Relaxed surfaces of RbCrGeSe2S2 (R3)

Miller indices refer to the conventional cell with roughly a = 6.2 Å, c = 36.6 Å. A slab's termination, or an adsorbate's site, needn't be the most stable one. Unless it was free, the lattice is the bulk crystal's, which may come from another functional.

A (0001) slab (2 Cr, 2 Ge, 2 Rb, 4 S and 4 Se atoms, net moment 6 μB), relaxed in r2SCAN with the first 8 atoms held:
14
Lattice="6.2036 0 0 -3.1018 5.3725 0 0 0 24.6915" pbc="T T F"
S 1.998 0.107 10.757
S 5.112 1.677 10.757
S 2.195 3.589 10.757
Cr 0 0 12.119
Cr 3.102 1.791 12.096
Se 4.255 0.216 13.691
Se 1.161 1.579 13.691
Se 3.889 3.577 13.691
Rb 0 0 7.979
S 0 3.582 7.956
Ge 0 3.582 10.093
Ge 0 3.582 14.348
Rb 3.102 1.791 16.65
Se 0 3.582 16.64
